Relaxed crystal structures

La2Te3O12 (P-3m1), relaxed in r2SCAN:
{"group": "P-3m1", "cell": {"a": 7.292, "c": 6.255}, "sites": [["La", "2d", "1/3", "2/3", 0.4483], ["Te", "3e", 0.5, 0, 0], ["O", "6i", 0.2083, 0.7917, 0.0706], ["O", "6i", 0.5264, 0.4736, 0.2942]]}

Bi2Te3O12 (P-3m1), relaxed in r2SCAN:
{"group": "P-3m1", "cell": {"a": 7.225, "c": 6.358}, "sites": [["Bi", "2d", "1/3", "2/3", 0.5099], ["Te", "3e", 0.5, 0, 0], ["O", "6i", 0.2047, 0.7953, 0.0569], ["O", "6i", 0.5265, 0.4735, 0.2938]]}

Sm2Te3O12 (P-3m1), relaxed in r2SCAN:
{"group": "P-3m1", "cell": {"a": 7.234, "c": 6.1}, "sites": [["Sm", "2d", "1/3", "2/3", 0.4499], ["Te", "3e", 0.5, 0, 0], ["O", "6i", 0.2081, 0.7919, 0.078], ["O", "6i", 0.5275, 0.4725, 0.3009]]}

Nd2Te3O12 (P-3m1), relaxed in r2SCAN:
{"group": "P-3m1", "cell": {"a": 7.263, "c": 6.163}, "sites": [["Nd", "2d", "1/3", "2/3", 0.4476], ["Te", "3e", 0.5, 0, 0], ["O", "6i", 0.2083, 0.7917, 0.0739], ["O", "6i", 0.5262, 0.4738, 0.2985]]}

Nd2Te3O12 (P-3m1), relaxed in HSE06:
{"group": "P-3m1", "cell": {"a": 7.239, "c": 6.153}, "sites": [["Nd", "2d", "1/3", "2/3", 0.4489], ["Te", "3e", 0.5, 0, 0], ["O", "6i", 0.2087, 0.7913, 0.0713], ["O", "6i", 0.5257, 0.4743, 0.2977]]}

Pr2Te3O12 (P-3m1), relaxed in r2SCAN:
{"group": "P-3m1", "cell": {"a": 7.28, "c": 6.202}, "sites": [["Pr", "2d", "1/3", "2/3", 0.4463], ["Te", "3e", 0.5, 0, 0], ["O", "6i", 0.2084, 0.7916, 0.0716], ["O", "6i", 0.5256, 0.4744, 0.2969]]}

Nd2Te3O12 (C2/c), relaxed in r2SCAN:
{"group": "C2/c", "cell": {"a": 7.146, "b": 11.104, "c": 12.199, "beta": 97.82}, "sites": [["Nd", "8f", 0.3299, 0.3929, 0.407], ["Te", "4e", 0, 0.1581, 0.25], ["Te", "8f", 0.1625, 0.3401, 0.0775], ["O", "8f", 0.1764, 0.0476, 0.2202], ["O", "8f", 0.0691, 0.2091, 0.4049], ["O", "8f", 0.1997, 0.2935, 0.2322], ["O", "8f", 0.1138, 0.2789, 0.9279], ["O", "8f", 0.3444, 0.4543, 0.0547], ["O", "8f", 0.9758, 0.4469, 0.0916]]}

Nd2Te3O12 (C2/c), relaxed in r2SCAN:
{"group": "C2/c", "cell": {"a": 11.798, "b": 4.855, "c": 16.462, "beta": 104.87}, "sites": [["Nd", "8f", 0.0098, 0.2325, 0.1016], ["Te", "4c", 0.25, 0.25, 0], ["Te", "8f", 0.2469, 0.2641, 0.3304], ["O", "8f", 0.1905, 0.0799, 0.2218], ["O", "8f", 0.1844, 0.0224, 0.5631], ["O", "8f", 0.1857, 0.0166, 0.8998], ["O", "8f", 0.0999, 0.4021, 0.9845], ["O", "8f", 0.1017, 0.4147, 0.3153], ["O", "8f", 0.1037, 0.3697, 0.6494]]}

Bi2Te3O12 (C2/c), relaxed in r2SCAN:
{"group": "C2/c", "cell": {"a": 12.074, "b": 4.86, "c": 16.163, "beta": 104.65}, "sites": [["Bi", "8f", 0.0008, 0.2836, 0.1023], ["Te", "4c", 0.25, 0.25, 0], ["Te", "8f", 0.2509, 0.2582, 0.3322], ["O", "8f", 0.1964, 0.076, 0.2222], ["O", "8f", 0.1908, 0.0414, 0.5588], ["O", "8f", 0.1949, 0.0398, 0.8947], ["O", "8f", 0.1011, 0.4027, 0.9834], ["O", "8f", 0.1046, 0.4057, 0.3143], ["O", "8f", 0.0995, 0.3663, 0.6509]]}

La2Te3O12 (C2/c), relaxed in r2SCAN:
{"group": "C2/c", "cell": {"a": 12.105, "b": 4.878, "c": 16.389, "beta": 105.19}, "sites": [["La", "8f", 0.0092, 0.2312, 0.1045], ["Te", "4c", 0.25, 0.25, 0], ["Te", "8f", 0.2479, 0.2609, 0.3312], ["O", "8f", 0.1946, 0.0758, 0.2222], ["O", "8f", 0.1882, 0.0278, 0.5623], ["O", "8f", 0.1896, 0.023, 0.8979], ["O", "8f", 0.1021, 0.3948, 0.9827], ["O", "8f", 0.1034, 0.4025, 0.3126], ["O", "8f", 0.1049, 0.3675, 0.6476]]}
